Relaxed structures: P4/mbm Ta3B2(111) on P63/mmc Sr(10-11)

3 cells of Ta3B2(111) on 4 of Sr(10-11), with [1-10] along [1-210]; the film is strained by −2.0% and −2.2% in the plane and +1.0% along its normal. The learned potential PET-MAD placed the film on the substrate, for up to three pairs of terminations. DFT then relaxed up to 6 Å on each side of the interface, with the rest of the substrate held and the rest of the film rigid, and the same atoms of each slab alone.

The interface (60 B, 32 Sr and 90 Ta atoms), relaxed in r2SCAN+rVV10:
182
Lattice="8.5509 0 0 -4.2755 16.0189 0 0 0 38.4" pbc="T T F"
Sr 2.153 3.78 6.814
Sr 6.428 3.78 6.814
Sr 0.015 11.789 6.814
Sr 4.291 11.789 6.814
Sr 0.005 0.042 7.279
Sr 4.281 0.042 7.279
Sr -2.132 8.051 7.279
Sr 2.143 8.051 7.279
Sr 0.01 5.56 10.009
Sr 4.286 5.56 10.009
Sr -2.127 13.569 10.009
Sr 2.148 13.569 10.009
Sr 2.134 1.831 10.521
Sr 6.41 1.831 10.521
Sr -0.004 9.841 10.521
Sr 4.272 9.841 10.521
Sr 6.39 7.263 13.208
Sr 2.177 7.358 13.224
Sr 4.134 15.428 13.291
Sr -0.165 15.295 13.456
Sr 0.025 3.711 13.719
Sr 2.162 11.545 13.731
Sr 4.365 3.616 13.838
Sr -2.152 11.412 13.802
Sr 0.025 8.532 16.555
Sr 1.9 1.549 16.697
Sr -3.532 13.735 16.904
Sr 6.124 1.207 17.056
Sr 4.114 6.636 17.081
Sr 0.239 12.889 17.202
Sr -0.944 4.914 17.643
Sr 3.425 10.373 17.638
B 6.494 7.396 19.023
B 3.946 2.055 19.09
B -0.349 7.396 19.107
B 2.248 12.725 19.118
B 2.266 2.09 19.217
B 3.941 12.725 19.178
Ta 3.121 4.137 19.478
Ta -1.206 9.486 19.487
Ta 3.082 14.81 19.494
B -1.155 11.915 19.645
B 7.373 1.196 19.663
B 3.121 6.549 19.68
Ta 1.075 0.32 20.129
Ta 1.02 11.014 20.141
Ta 5.137 0.326 20.174
Ta 0.936 5.695 20.179
Ta 5.308 5.674 20.166
Ta 1.553 8.307 20.249
Ta 5.207 11.049 20.212
Ta 5.826 2.945 20.286
Ta 0.388 2.961 20.287
Ta 4.658 8.31 20.298
Ta -2.705 13.652 20.304
Ta 0.372 13.647 20.35
B -1.165 4.652 21.054
B 3.105 9.993 21.064
B -1.175 15.336 21.119
Ta -1.175 7.073 21.307
Ta 3.097 12.408 21.335
Ta 3.113 1.735 21.353
B 2.166 3.962 21.612
B 4.049 3.958 21.611
B -2.108 9.296 21.612
B -0.224 9.295 21.6
B 2.167 14.642 21.624
B 4.048 14.64 21.613
Ta 7.385 0.772 22.031
Ta 3.108 6.11 22.035
Ta -1.164 11.447 22.04
B 7.384 3.194 22.16
B 3.098 8.536 22.161
B -1.177 13.874 22.197
Ta 0.964 2.243 22.936
Ta 5.251 2.241 22.94
Ta 0.342 4.906 22.941
Ta 5.869 4.904 22.936
Ta 0.968 7.579 22.922
Ta 5.242 7.58 22.934
Ta 1.59 10.241 22.937
Ta 4.615 10.242 22.949
Ta -3.309 12.918 22.94
Ta -2.689 15.587 22.949
Ta 0.967 12.92 22.952
Ta 0.345 15.586 22.956
B 3.102 1.268 23.726
B -1.171 6.605 23.711
B 3.104 11.941 23.722
Ta 3.105 3.692 23.886
Ta -1.169 9.026 23.881
Ta 3.106 14.368 23.89
B 6.451 0.532 24.267
B 8.309 0.532 24.266
B 2.173 5.872 24.265
B 4.037 5.87 24.267
B -2.101 11.208 24.268
B -0.24 11.206 24.269
Ta 7.38 2.708 24.658
Ta 3.105 8.047 24.658
Ta -1.171 13.387 24.658
B -1.174 5.131 24.845
B 3.102 10.47 24.845
B -1.174 15.81 24.845
Ta 1.587 1.496 25.597
Ta 4.622 1.498 25.597
Ta 0.967 4.167 25.595
Ta 5.241 4.166 25.596
Ta 0.347 6.837 25.597
Ta 5.862 6.835 25.597
Ta 0.966 9.505 25.596
Ta 5.242 9.507 25.595
Ta 1.587 12.175 25.597
Ta 4.622 12.177 25.597
Ta -3.31 14.845 25.596
Ta 0.967 14.847 25.595
B 3.105 3.202 26.348
B -1.17 8.542 26.348
B 3.105 13.882 26.348
Ta 7.379 0.288 26.528
Ta 3.104 5.628 26.528
Ta -1.171 10.967 26.528
B -0.235 2.469 26.911
B 6.446 2.468 26.912
B 2.17 7.808 26.912
B 4.04 7.809 26.911
B -2.105 13.147 26.912
B -0.235 13.148 26.911
Ta -1.172 4.644 27.301
Ta 3.103 9.984 27.301
Ta -1.172 15.323 27.301
B 3.103 1.726 27.478
B -1.172 7.066 27.478
B 3.103 12.405 27.478
Ta 1.586 3.438 28.245
Ta 4.62 3.438 28.245
Ta 0.345 8.778 28.245
Ta 5.862 8.778 28.245
Ta 1.586 14.117 28.245
Ta 4.62 14.117 28.245
Ta 0.967 0.771 28.253
Ta 5.24 0.772 28.253
Ta 0.965 6.112 28.253
Ta 5.242 6.111 28.253
Ta 0.967 11.451 28.253
Ta 5.24 11.452 28.253
B 3.103 5.16 28.974
B -1.173 10.5 28.974
B 3.103 15.839 28.974
Ta 7.379 2.244 29.135
Ta 3.104 7.584 29.135
Ta -1.171 12.923 29.135
B -0.215 4.379 29.572
B 6.423 4.38 29.572
B 2.148 9.72 29.572
B 4.06 9.719 29.572
B -2.128 15.059 29.572
B -0.215 15.059 29.572
Ta 3.103 1.239 29.885
Ta -1.173 6.579 29.885
Ta 3.103 11.918 29.885
B 3.104 3.689 30.12
B -1.171 9.028 30.12
B 3.104 14.368 30.12
Ta 0.323 0.072 30.828
Ta 5.883 0.072 30.826
Ta 1.607 5.412 30.826
Ta 4.598 5.412 30.828
Ta -2.668 10.752 30.826
Ta 0.323 10.752 30.828
Ta 1.018 2.72 31.038
Ta 5.188 2.719 31.036
Ta 0.912 8.059 31.036
Ta 5.294 8.059 31.038
Ta -3.363 13.398 31.036
Ta 1.018 13.399 31.038
B 7.379 1.837 31.536
B 3.104 7.176 31.536
B -1.171 12.516 31.536
Ta 7.379 4.181 31.646
Ta 3.103 9.521 31.646
Ta -1.172 14.861 31.646

The strained slab of P4/mbm Ta3B2(111) alone (60 B and 90 Ta atoms), relaxed in r2SCAN+rVV10:
150
Lattice="8.5509 0 0 -4.2755 16.0189 0 0 0 25.6" pbc="T T F"
B 2.254 2.149 6.516
B 3.926 2.151 6.516
B -0.35 7.491 6.516
B 6.529 7.489 6.516
B 2.254 12.828 6.516
B 3.926 12.831 6.516
Ta 3.087 4.205 6.869
Ta -1.188 9.544 6.869
Ta 3.087 14.884 6.869
B 7.361 1.226 7.073
B 3.085 6.566 7.073
B -1.19 11.905 7.073
Ta 1.048 0.37 7.527
Ta 5.123 0.371 7.528
Ta 0.848 5.711 7.528
Ta 5.323 5.71 7.527
Ta 1.048 11.05 7.527
Ta 5.123 11.051 7.528
Ta 0.366 2.968 7.669
Ta 5.811 2.97 7.671
Ta 1.536 8.309 7.671
Ta 4.642 8.307 7.669
Ta -2.74 13.649 7.671
Ta 0.366 13.647 7.669
B -1.188 4.656 8.442
B 3.087 9.995 8.441
B -1.188 15.335 8.442
Ta 3.087 1.749 8.72
Ta -1.188 7.089 8.72
Ta 3.087 12.428 8.72
B 2.138 3.982 8.985
B 4.035 3.98 8.987
B -2.138 9.322 8.985
B -0.24 9.32 8.987
B 2.138 14.662 8.985
B 4.035 14.659 8.987
Ta 7.363 0.79 9.412
Ta 3.088 6.13 9.412
Ta -1.188 11.47 9.412
B 7.363 3.209 9.559
B 3.088 8.549 9.559
B -1.188 13.889 9.559
Ta 0.948 2.252 10.314
Ta 5.226 2.251 10.313
Ta 0.33 4.919 10.319
Ta 5.845 4.918 10.318
Ta 0.951 7.59 10.313
Ta 5.223 7.592 10.314
Ta 1.569 10.258 10.318
Ta 4.605 10.259 10.319
Ta -3.325 12.93 10.313
Ta 0.948 12.932 10.314
Ta -2.706 15.598 10.318
Ta 0.33 15.599 10.319
B 3.085 1.282 11.096
B -1.191 6.622 11.096
B 3.085 11.962 11.096
Ta 3.087 3.708 11.261
Ta -1.189 9.047 11.261
Ta 3.087 14.387 11.261
B 6.431 0.545 11.644
B 8.293 0.544 11.644
B 2.156 5.885 11.644
B 4.018 5.883 11.644
B -2.119 11.224 11.644
B -0.257 11.223 11.644
Ta 7.362 2.725 12.034
Ta 3.087 8.065 12.034
Ta -1.188 13.404 12.034
B -1.192 5.148 12.221
B 3.084 10.488 12.221
B -1.192 15.827 12.221
Ta 1.569 1.513 12.972
Ta 4.604 1.515 12.973
Ta 0.949 4.184 12.971
Ta 5.223 4.183 12.972
Ta 0.329 6.854 12.973
Ta 5.844 6.853 12.972
Ta 0.948 9.522 12.972
Ta 5.225 9.524 12.971
Ta 1.569 12.192 12.972
Ta 4.604 12.194 12.973
Ta -3.327 14.862 12.972
Ta 0.949 14.864 12.971
B 3.087 3.219 13.724
B -1.188 8.559 13.724
B 3.087 13.899 13.724
Ta 7.362 0.305 13.903
Ta 3.086 5.645 13.903
Ta -1.189 10.985 13.903
B -0.253 2.486 14.286
B 6.428 2.485 14.288
B 2.152 7.825 14.288
B 4.022 7.826 14.286
B -2.123 13.165 14.288
B -0.253 13.165 14.286
Ta -1.19 4.661 14.677
Ta 3.085 10.001 14.677
Ta -1.19 15.34 14.677
B 3.085 1.743 14.854
B -1.19 7.083 14.854
B 3.085 12.423 14.854
Ta 0.949 0.788 15.629
Ta 5.223 0.79 15.628
Ta 1.568 3.455 15.621
Ta 4.603 3.455 15.621
Ta 0.947 6.129 15.628
Ta 5.225 6.128 15.629
Ta 0.327 8.795 15.621
Ta 5.844 8.795 15.621
Ta 0.949 11.468 15.629
Ta 5.222 11.469 15.628
Ta 1.568 14.134 15.621
Ta 4.603 14.135 15.621
B 3.085 5.177 16.35
B -1.19 10.517 16.35
B 3.085 15.857 16.35
Ta 7.362 2.261 16.511
Ta 3.086 7.601 16.511
Ta -1.189 12.94 16.511
B -0.233 4.396 16.947
B 6.405 4.397 16.948
B 2.13 9.737 16.948
B 4.042 9.736 16.947
B -2.145 15.076 16.948
B -0.233 15.076 16.947
Ta 3.085 1.256 17.26
Ta -1.191 6.596 17.26
Ta 3.085 11.935 17.26
B 3.086 3.706 17.496
B -1.189 9.046 17.496
B 3.086 14.385 17.496
Ta 0.305 0.089 18.203
Ta 5.865 0.089 18.202
Ta 1.589 5.429 18.202
Ta 4.581 5.429 18.203
Ta -2.686 10.769 18.202
Ta 0.305 10.769 18.203
Ta 1.001 2.737 18.414
Ta 5.17 2.736 18.411
Ta 0.894 8.076 18.411
Ta 5.276 8.076 18.414
Ta -3.381 13.415 18.411
Ta 1.001 13.416 18.414
B 7.362 1.854 18.912
B 3.086 7.193 18.912
B -1.189 12.533 18.912
Ta 7.361 4.199 19.022
Ta 3.085 9.538 19.022
Ta -1.19 14.878 19.022

The interface (60 B, 32 Sr and 90 Ta atoms), relaxed in r2SCAN+rVV10:
182
Lattice="8.5509 0 0 -4.2755 16.0189 0 0 0 38.4" pbc="T T F"
Sr 2.153 3.78 6.755
Sr 6.428 3.78 6.755
Sr 0.015 11.789 6.755
Sr 4.291 11.789 6.755
Sr 0.005 0.042 7.22
Sr 4.281 0.042 7.22
Sr -2.132 8.051 7.22
Sr 2.143 8.051 7.22
Sr 0.01 5.56 9.95
Sr 4.286 5.56 9.95
Sr -2.127 13.569 9.95
Sr 2.148 13.569 9.95
Sr 2.134 1.831 10.461
Sr 6.41 1.831 10.461
Sr -0.004 9.841 10.461
Sr 4.272 9.841 10.461
Sr 6.385 7.284 13.088
Sr 0.031 15.523 13.148
Sr 2.04 7.377 13.345
Sr 4.309 15.337 13.325
Sr 2.67 11.517 13.577
Sr -1.632 11.628 13.722
Sr 3.778 3.593 13.759
Sr -0.514 3.581 13.875
Sr 4.848 8.812 16.365
Sr 1.165 13.743 16.497
Sr 1.217 1.226 16.868
Sr 5.439 5.192 17.137
Sr 0.845 10.007 17.053
Sr 1.093 6.291 17.612
Sr -3.209 12.407 17.641
Sr 5.405 1.305 17.727
B 1.096 3.645 18.887
B 5.349 9.109 18.95
B 1.088 14.499 18.99
Ta 3.281 10.106 19.436
Ta -1.077 15.428 19.427
Ta 3.263 15.42 19.425
Ta -1.011 4.719 19.505
Ta 3.194 4.719 19.492
Ta -1.166 10.123 19.467
Ta -1.696 7.431 19.588
Ta 3.854 7.432 19.595
Ta -0.388 12.804 19.62
Ta 2.551 12.798 19.627
Ta -0.407 2.08 19.655
Ta 2.599 2.085 19.665
B 5.362 5.71 20.24
B 1.075 11.039 20.238
B 1.092 0.376 20.304
Ta 1.075 8.664 20.517
Ta 5.364 3.325 20.555
Ta -3.189 14.016 20.595
B 4.449 1.118 20.814
B 6.284 1.119 20.806
B 0.167 6.476 20.785
B 1.997 6.478 20.78
B -2.275 11.828 20.81
B 4.433 11.822 20.801
Ta 1.089 4.293 21.267
Ta 5.351 9.632 21.283
Ta 1.087 14.976 21.294
B 5.359 7.207 21.432
B 1.087 1.858 21.477
B 1.081 12.545 21.456
Ta 2.607 0.169 22.191
Ta 8.114 0.169 22.188
Ta 3.236 2.836 22.204
Ta 7.492 2.835 22.199
Ta 3.841 5.514 22.176
Ta 6.877 5.515 22.177
Ta -1.047 8.177 22.177
Ta 3.211 8.175 22.179
Ta 2.599 10.849 22.172
Ta -0.435 10.852 22.176
Ta -1.059 13.513 22.2
Ta 3.229 13.512 22.198
B 5.363 3.814 22.948
B 1.083 9.147 22.933
B -3.19 14.489 22.959
Ta 5.362 1.373 23.135
Ta 1.083 6.717 23.116
Ta -3.193 12.051 23.129
B 0.157 4.551 23.515
B 2.015 4.552 23.515
B -2.259 9.887 23.513
B 4.425 9.887 23.514
B 0.156 15.227 23.519
B 2.017 15.228 23.518
Ta 1.086 2.372 23.909
Ta 5.36 7.711 23.9
Ta 1.085 13.048 23.907
B 5.36 5.296 24.078
B 1.084 10.629 24.075
B -3.191 15.972 24.088
Ta 3.223 0.912 24.835
Ta 7.497 0.913 24.836
Ta 3.843 3.583 24.837
Ta 6.878 3.582 24.837
Ta -1.052 6.252 24.835
Ta 3.222 6.253 24.836
Ta -0.432 8.923 24.837
Ta 2.603 8.921 24.837
Ta -1.053 11.593 24.836
Ta 3.223 11.591 24.835
Ta -1.672 14.261 24.837
Ta 3.843 14.263 24.837
B 5.362 1.877 25.588
B 1.086 7.217 25.588
B -3.189 12.556 25.588
Ta 1.085 4.795 25.775
Ta 5.36 10.134 25.775
Ta 1.085 15.474 25.775
B 0.155 2.621 26.16
B 2.018 2.616 26.159
B 4.43 7.961 26.16
B 6.293 7.955 26.159
B 0.155 13.3 26.16
B 2.018 13.295 26.159
Ta 1.084 0.434 26.54
Ta 5.359 5.773 26.54
Ta 1.084 11.113 26.54
B 5.359 3.355 26.704
B 1.084 8.695 26.704
B -3.191 14.034 26.704
Ta 3.843 1.648 27.48
Ta 6.877 1.648 27.48
Ta -1.043 4.319 27.498
Ta 3.212 4.32 27.498
Ta -0.432 6.988 27.48
Ta 2.602 6.987 27.48
Ta -1.064 9.66 27.498
Ta 3.232 9.658 27.498
Ta -1.674 12.327 27.48
Ta 3.843 12.327 27.48
Ta -1.043 14.998 27.498
Ta 3.212 14.999 27.498
B 1.084 5.275 28.26
B 5.36 10.615 28.26
B 1.084 15.954 28.26
Ta 1.084 2.843 28.381
Ta 5.36 8.182 28.381
Ta 1.084 13.522 28.381
B 0.139 0.679 28.802
B 2.03 0.678 28.802
B 4.415 6.019 28.802
B 6.306 6.018 28.802
B 0.139 11.358 28.802
B 2.03 11.357 28.802
Ta 5.359 3.808 29.081
Ta 1.083 9.148 29.081
Ta -3.192 14.488 29.081
B 5.359 1.428 29.386
B 1.083 6.768 29.386
B -3.192 12.107 29.386
Ta 3.201 2.407 30.197
Ta 7.52 2.405 30.196
Ta -0.446 5.061 30.179
Ta 2.614 5.061 30.178
Ta -1.074 7.746 30.197
Ta 3.244 7.745 30.196
Ta -1.661 10.4 30.178
Ta 3.829 10.4 30.179
Ta -1.031 13.084 30.196
Ta 3.201 13.086 30.197
Ta -0.446 15.74 30.179
Ta 2.614 15.74 30.178
B 1.084 3.275 30.733
B 5.359 8.614 30.733
B 1.084 13.954 30.733
Ta 1.084 0.812 30.959
Ta 5.359 6.152 30.959
Ta 1.084 11.492 30.959
B 4.508 4.029 31.285
B 6.211 4.028 31.288
B 0.233 9.368 31.285
B 1.935 9.367 31.288
B -2.34 14.707 31.288
B 4.508 14.708 31.285
Ta 5.361 1.938 31.661
Ta 1.085 7.278 31.661
Ta -3.19 12.617 31.661

The strained slab of P4/mbm Ta3B2(111) alone (60 B and 90 Ta atoms), relaxed in r2SCAN+rVV10:
150
Lattice="8.5509 0 0 -4.2755 16.0189 0 0 0 25.92" pbc="T T F"
B 1.086 3.673 6.599
B 5.362 9.013 6.599
B 1.086 14.352 6.599
Ta -1.004 4.698 7.067
Ta 3.176 4.698 7.067
Ta -1.1 10.038 7.067
Ta 3.271 10.038 7.067
Ta -1.004 15.378 7.067
Ta 3.176 15.377 7.067
Ta -0.393 2.066 7.277
Ta 2.563 2.065 7.274
Ta -1.712 7.405 7.274
Ta 3.883 7.406 7.277
Ta -0.393 12.746 7.277
Ta 2.563 12.745 7.274
B 1.086 0.32 7.885
B 5.362 5.66 7.885
B 1.086 10.999 7.885
Ta 5.361 3.267 8.19
Ta 1.086 8.607 8.19
Ta -3.19 13.946 8.19
B 4.443 1.073 8.474
B 6.28 1.072 8.474
B 0.167 6.412 8.474
B 2.005 6.411 8.474
B -2.271 11.751 8.474
B 4.443 11.752 8.474
Ta 1.086 4.245 8.909
Ta 5.361 9.585 8.909
Ta 1.086 14.924 8.909
B 1.086 1.811 9.094
B 5.361 7.151 9.094
B 1.086 12.491 9.094
Ta 2.603 0.115 9.809
Ta 8.12 0.114 9.809
Ta 3.231 2.787 9.82
Ta 7.493 2.786 9.821
Ta 3.845 5.454 9.809
Ta 6.878 5.455 9.809
Ta -1.044 8.127 9.82
Ta 3.217 8.126 9.821
Ta -0.431 10.794 9.809
Ta 2.603 10.794 9.809
Ta -1.058 13.465 9.821
Ta 3.231 13.466 9.82
B 5.363 3.753 10.579
B 1.087 9.092 10.579
B -3.188 14.432 10.579
Ta 5.362 1.317 10.772
Ta 1.086 6.657 10.772
Ta -3.189 11.997 10.772
B 0.155 4.496 11.154
B 2.018 4.497 11.154
B -2.257 9.836 11.154
B 4.431 9.836 11.154
B 0.155 15.175 11.154
B 2.018 15.176 11.154
Ta 1.087 2.316 11.537
Ta 5.363 7.656 11.537
Ta 1.087 12.996 11.537
B 5.361 5.239 11.716
B 1.086 10.578 11.716
B -3.189 15.918 11.716
Ta 3.225 0.855 12.47
Ta 7.499 0.857 12.472
Ta 3.845 3.526 12.472
Ta 6.88 3.525 12.472
Ta -1.05 6.195 12.47
Ta 3.224 6.196 12.472
Ta -0.431 8.866 12.472
Ta 2.605 8.864 12.472
Ta -1.052 11.536 12.472
Ta 3.225 11.534 12.47
Ta -1.671 14.204 12.472
Ta 3.845 14.206 12.472
B 5.363 1.82 13.224
B 1.088 7.16 13.224
B -3.188 12.499 13.224
Ta 1.086 4.738 13.41
Ta 5.362 10.077 13.41
Ta 1.086 15.417 13.41
B 0.156 2.564 13.795
B 2.019 2.559 13.794
B 4.432 7.904 13.795
B 6.295 7.899 13.794
B 0.156 13.243 13.795
B 2.019 13.238 13.794
Ta 1.085 0.377 14.175
Ta 5.361 5.716 14.175
Ta 1.085 11.056 14.175
B 5.361 3.298 14.34
B 1.086 8.638 14.34
B -3.19 13.978 14.34
Ta 3.844 1.591 15.115
Ta 6.879 1.591 15.115
Ta -1.041 4.262 15.133
Ta 3.213 4.263 15.133
Ta -0.431 6.931 15.115
Ta 2.603 6.93 15.115
Ta -1.062 9.603 15.133
Ta 3.234 9.601 15.133
Ta -1.672 12.27 15.115
Ta 3.845 12.27 15.115
Ta -1.041 14.941 15.133
Ta 3.213 14.942 15.133
B 1.086 5.218 15.895
B 5.361 10.558 15.895
B 1.086 15.898 15.895
Ta 1.086 2.786 16.016
Ta 5.361 8.125 16.016
Ta 1.086 13.465 16.016
B 0.141 0.622 16.437
B 2.032 0.621 16.437
B 4.417 5.962 16.437
B 6.307 5.961 16.437
B 0.141 11.302 16.437
B 2.032 11.3 16.437
Ta 5.36 3.751 16.716
Ta 1.085 9.091 16.716
Ta -3.191 14.431 16.716
B 5.36 1.371 17.022
B 1.085 6.711 17.022
B -3.19 12.05 17.022
Ta 3.203 2.35 17.832
Ta 7.521 2.348 17.831
Ta -0.445 5.004 17.814
Ta 2.616 5.004 17.814
Ta -1.072 7.689 17.832
Ta 3.246 7.688 17.831
Ta -1.66 10.343 17.814
Ta 3.831 10.343 17.814
Ta -1.029 13.027 17.831
Ta 3.203 13.029 17.832
Ta -0.445 15.683 17.814
Ta 2.616 15.683 17.814
B 1.085 3.218 18.369
B 5.361 8.557 18.369
B 1.085 13.897 18.369
Ta 1.085 0.755 18.594
Ta 5.361 6.095 18.594
Ta 1.085 11.435 18.594
B 4.51 3.972 18.92
B 6.212 3.971 18.923
B 0.234 9.312 18.92
B 1.937 9.31 18.923
B -2.339 14.65 18.923
B 4.51 14.651 18.92
Ta 5.362 1.881 19.296
Ta 1.087 7.221 19.296
Ta -3.188 12.56 19.296

The interface (60 B, 32 Sr and 90 Ta atoms), relaxed in r2SCAN+rVV10:
182
Lattice="8.5509 0 0 -4.2755 16.0189 0 0 0 38.4" pbc="T T F"
Sr 2.153 3.78 6.736
Sr 6.428 3.78 6.736
Sr 0.015 11.789 6.736
Sr 4.291 11.789 6.736
Sr 0.005 0.042 7.201
Sr 4.281 0.042 7.201
Sr -2.132 8.051 7.201
Sr 2.143 8.051 7.201
Sr 0.01 5.56 9.93
Sr 4.286 5.56 9.93
Sr -2.127 13.569 9.93
Sr 2.148 13.569 9.93
Sr 2.134 1.831 10.442
Sr 6.41 1.831 10.442
Sr -0.004 9.841 10.442
Sr 4.272 9.841 10.442
Sr 2.147 7.379 13.038
Sr 6.429 7.257 13.281
Sr -0.013 15.342 13.307
Sr 4.298 15.335 13.31
Sr -2.143 11.509 13.57
Sr 2.134 11.59 13.601
Sr -0.003 3.565 13.77
Sr 4.264 3.57 13.781
Sr 0.096 9.031 16.525
Sr 4.217 9.018 16.51
Sr 2.117 5.717 16.692
Sr 6.414 1.156 16.767
Sr 4.384 13.043 16.926
Sr -0.112 13.058 16.922
Sr 2.138 1.004 17.087
Sr 6.414 5.419 17.308
Ta 2.149 3.863 19.246
Ta -2.13 9.272 19.175
Ta 2.144 14.607 19.203
B -2.129 11.649 19.301
B 6.422 0.924 19.427
B 2.145 6.266 19.387
Ta 0.069 0.046 19.881
Ta 4.221 0.047 19.881
Ta -0.021 5.396 19.908
Ta 4.311 5.397 19.907
Ta 0.085 10.738 19.851
Ta 4.206 10.738 19.852
Ta -0.626 2.691 20.015
Ta 4.921 2.691 20.017
Ta 0.655 8.031 20.012
Ta 3.633 8.033 20.008
Ta -0.649 13.38 20.091
Ta 4.944 13.381 20.091
B 6.421 4.409 20.719
B 2.145 9.745 20.765
B -2.13 15.097 20.791
Ta 2.145 1.487 21.002
Ta 6.419 6.823 20.98
Ta 2.145 12.166 20.997
B 1.182 3.673 21.317
B 3.111 3.672 21.318
B -1.175 9.029 21.271
B 5.465 9.03 21.27
B 1.194 14.369 21.307
B 3.098 14.368 21.307
Ta 6.422 0.5 21.744
Ta 2.147 5.828 21.731
Ta -2.129 11.18 21.707
B 6.423 2.92 21.874
B 2.147 8.26 21.882
B -2.128 13.604 21.924
Ta 0.008 1.973 22.634
Ta 4.285 1.973 22.633
Ta -0.619 4.641 22.629
Ta 4.912 4.639 22.63
Ta 0.002 7.313 22.622
Ta 4.289 7.313 22.622
Ta 0.629 9.975 22.623
Ta 3.663 9.978 22.623
Ta 0.015 12.651 22.643
Ta 4.277 12.651 22.642
Ta -3.644 15.323 22.646
Ta -0.614 15.325 22.646
B 2.145 1.007 23.404
B 6.42 6.346 23.392
B 2.145 11.679 23.397
Ta 2.146 3.43 23.571
Ta -2.13 8.773 23.556
Ta 2.146 14.11 23.577
B 5.489 0.267 23.965
B 7.353 0.267 23.966
B 1.215 5.607 23.96
B 3.077 5.606 23.961
B -1.2 10.944 23.954
B 5.491 10.944 23.954
Ta 2.146 7.779 24.347
Ta 6.421 2.441 24.353
Ta -2.13 13.118 24.355
B 6.422 4.862 24.529
B 2.147 10.198 24.526
B -2.129 15.541 24.538
Ta 0.628 1.232 25.284
Ta 3.663 1.234 25.284
Ta 0.008 3.903 25.282
Ta 4.282 3.902 25.283
Ta -0.612 6.573 25.284
Ta 4.903 6.572 25.284
Ta 0.007 9.241 25.283
Ta 4.284 9.243 25.282
Ta 0.628 11.911 25.284
Ta 3.663 11.913 25.284
Ta 0.008 14.583 25.282
Ta 4.283 14.581 25.283
B 2.147 2.938 26.035
B -2.129 8.278 26.035
B 2.147 13.618 26.035
Ta 6.421 0.021 26.222
Ta 2.145 5.36 26.222
Ta -2.13 10.7 26.222
B 5.49 2.194 26.607
B 7.353 2.199 26.606
B 1.215 7.534 26.607
B 3.078 7.539 26.606
B -3.061 12.873 26.607
B -1.198 12.879 26.606
Ta 6.419 4.378 26.989
Ta 2.144 9.718 26.989
Ta -2.132 15.057 26.989
B 2.144 1.464 27.147
B 6.42 6.804 27.147
B 2.144 12.143 27.147
Ta 0.002 0.5 27.941
Ta 4.287 0.501 27.941
Ta 0.625 3.169 27.937
Ta 3.664 3.169 27.937
Ta 0.012 5.841 27.941
Ta 4.277 5.839 27.941
Ta -0.612 8.508 27.937
Ta 4.901 8.508 27.937
Ta 0.002 11.179 27.941
Ta 4.287 11.18 27.941
Ta 0.625 13.848 27.937
Ta 3.664 13.848 27.937
B 2.144 4.897 28.684
B -2.131 10.237 28.684
B 2.144 15.577 28.684
Ta 6.421 1.976 28.828
Ta 2.146 7.316 28.828
Ta -2.13 12.655 28.828
B 5.466 4.115 29.259
B 7.374 4.116 29.26
B 1.191 9.455 29.259
B 3.099 9.456 29.26
B -3.084 14.795 29.259
B -1.176 14.796 29.26
Ta 2.143 1.013 29.505
Ta 6.419 6.352 29.505
Ta 2.143 11.692 29.505
B 2.145 3.463 29.799
B -2.13 8.802 29.799
B 2.145 14.142 29.799
Ta 3.69 5.149 30.583
Ta 0.597 5.151 30.582
Ta -0.585 10.489 30.583
Ta 4.873 10.491 30.582
Ta 0.597 15.83 30.582
Ta 3.691 15.829 30.583
Ta 0.114 2.42 30.745
Ta 4.177 2.419 30.744
Ta -0.098 7.759 30.744
Ta 4.39 7.759 30.745
Ta 0.114 13.099 30.745
Ta 4.177 13.099 30.744
B 6.423 1.564 31.149
B 2.147 6.903 31.149
B -2.128 12.243 31.149
Ta 6.418 3.923 31.372
Ta 2.143 9.263 31.372
Ta -2.133 14.602 31.372
B 1.313 0.638 31.676
B 2.976 0.64 31.677
B -1.299 5.979 31.677
B 5.588 5.978 31.676
B 1.313 11.318 31.676
B 2.976 11.319 31.677
